Relaxed surfaces of Sc8C2N3 (C2/m)

Miller indices refer to the conventional cell with roughly a = 11.3 Å, b = 6.5 Å, c = 5.6 Å, beta = 109.2°. A slab's termination, or an adsorbate's site, needn't be the most stable one. Unless it was free, the lattice is the bulk crystal's, which may come from another functional.

A (001) slab with N added as an adsorbate (C8N13Sc32), relaxed in RPBE with the first 35 atoms held:
53
Lattice="6.5832 0 0 -0.0191 11.4135 0 0 0 25.6488" pbc="T T F"
N 6.55 11.405 6.602
Sc 0.023 1.768 7.594
Sc 1.511 10.542 7.613
Sc 5.062 10.532 7.607
Sc 1.668 4.793 7.666
Sc 4.937 4.789 7.681
Sc 3.29 7.576 7.696
Sc 3.31 1.952 7.778
Sc 0.006 7.596 7.761
C 0.016 3.847 8.794
C 4.952 6.664 8.85
C 3.277 9.481 8.785
C 1.711 0.999 8.869
N 4.931 0.992 8.89
N 3.315 3.815 8.897
N 1.652 6.666 8.894
N 0.002 9.492 8.89
Sc 4.983 2.878 10.096
Sc 1.659 8.585 10.091
Sc 3.352 11.374 10.143
Sc 1.656 2.947 10.177
Sc 0.078 5.679 10.192
Sc 3.24 5.67 10.191
Sc 4.933 8.651 10.163
Sc 6.516 11.397 10.215
N 4.956 10.487 11.544
N 1.658 4.764 11.605
Sc 0.098 3.854 12.934
Sc 4.978 0.89 12.971
Sc 3.263 3.877 13.006
Sc 1.682 6.6 12.985
Sc 3.375 9.58 12.958
Sc 6.537 9.571 12.957
Sc 1.65 0.959 13.053
Sc 4.956 6.665 13.057
N 3.303 0.07 14.181
N 0.021 5.723 14.232
C 1.713 8.56 14.248
N 4.925 8.563 14.224
C 0.033 0.045 14.267
N 1.701 2.847 14.259
C 4.917 2.839 14.283
C 3.341 5.768 14.35
Sc 3.321 1.844 15.35
Sc 3.317 7.675 15.412
Sc 0.02 2.069 15.536
Sc 1.544 4.712 15.522
Sc 5.108 4.705 15.519
Sc 0.028 7.766 15.469
Sc 1.539 10.403 15.575
Sc 5.062 10.41 15.59
N 0.065 3.845 16.543
N 6.563 9.478 16.525

A (001) slab with N added as an adsorbate (C8N13Sc32), relaxed in RPBE with the first 35 atoms held:
53
Lattice="6.5832 0 0 -0.0191 11.4135 0 0 0 25.6488" pbc="T T F"
N 6.55 11.405 6.602
Sc 0.023 1.768 7.594
Sc 1.511 10.542 7.613
Sc 5.062 10.532 7.607
Sc 1.668 4.793 7.666
Sc 4.937 4.789 7.681
Sc 3.29 7.576 7.696
Sc 3.31 1.952 7.778
Sc 0.006 7.596 7.761
C 0.016 3.847 8.794
C 4.952 6.664 8.85
C 3.277 9.481 8.785
C 1.711 0.999 8.869
N 4.931 0.992 8.89
N 3.315 3.815 8.897
N 1.652 6.666 8.894
N 0.002 9.492 8.89
Sc 4.983 2.878 10.096
Sc 1.659 8.585 10.091
Sc 3.352 11.374 10.143
Sc 1.656 2.947 10.177
Sc 0.078 5.679 10.192
Sc 3.24 5.67 10.191
Sc 4.933 8.651 10.163
Sc 6.516 11.397 10.215
N 4.956 10.487 11.544
N 1.658 4.764 11.605
Sc 0.098 3.854 12.934
Sc 4.978 0.89 12.971
Sc 3.263 3.877 13.006
Sc 1.682 6.6 12.985
Sc 3.375 9.58 12.958
Sc 6.537 9.571 12.957
Sc 1.65 0.959 13.053
Sc 4.956 6.665 13.057
N 4.946 8.562 13.993
N 3.296 0.028 14.247
N 1.701 2.844 14.259
C 4.932 2.821 14.281
N 0.022 5.743 14.263
C 0.052 0.001 14.354
C 3.355 5.748 14.403
C 1.674 8.626 14.411
Sc 3.332 1.873 15.374
Sc 6.485 7.71 15.439
Sc 1.547 4.7 15.507
Sc 5.107 4.69 15.516
Sc 3.454 7.718 15.499
Sc 1.679 10.514 15.458
Sc 0.029 2.064 15.57
Sc 4.949 10.35 15.57
N 0.075 3.854 16.555
N 5.027 8.585 16.592

A (221) slab with N added as an adsorbate (C8N13Sc32), relaxed in RPBE with the first 26 atoms held:
53
Lattice="6.5832 0 0 0.0692 13.1505 0 0 0 22.0753" pbc="T T F"
Sc 1.701 11.746 6.16
C 6.581 0.011 6.29
Sc 1.761 4.946 6.32
Sc 4.883 4.926 6.291
N 3.275 0.009 6.366
Sc 1.706 1.63 6.404
Sc 4.842 1.617 6.39
N 3.331 3.33 6.359
N 3.334 6.5 6.408
C 6.601 6.49 6.353
Sc 1.653 8.024 6.381
Sc 4.991 7.988 6.392
Sc 4.997 11.668 6.4
Sc 6.525 0.046 8.534
Sc 3.329 0.03 8.582
C 1.631 1.638 8.628
N 4.932 1.646 8.623
Sc 3.286 3.194 8.624
Sc 3.325 6.696 8.601
C 1.68 8.213 8.6
N 4.97 8.195 8.616
N 4.983 11.515 8.567
Sc 6.592 3.159 8.699
Sc 6.613 6.652 8.673
Sc 3.387 9.817 8.676
Sc 6.557 9.824 8.655
Sc 1.652 1.743 10.932
Sc 4.922 1.769 10.931
C 3.294 3.311 10.918
N 6.585 3.293 10.933
Sc 1.621 8.272 10.899
Sc 5.032 8.261 10.928
Sc 4.981 11.415 10.893
Sc 1.603 4.886 11.026
Sc 4.984 4.9 11.029
N 6.601 6.568 11.016
C 3.326 9.87 10.973
N 6.625 9.889 10.957
Sc 1.688 11.411 10.999
N 4.948 1.622 13.148
Sc 3.302 0.095 13.23
Sc 6.561 0.091 13.247
N 1.624 1.627 13.171
Sc 3.291 3.224 13.159
Sc 6.572 3.213 13.171
N 1.662 4.948 13.205
Sc 6.598 6.379 13.194
Sc 3.34 10.114 13.211
Sc 6.621 10.141 13.201
N 1.675 11.556 13.154
C 4.991 11.576 13.204
C 4.94 4.94 13.266
Sc 3.288 6.3 13.439
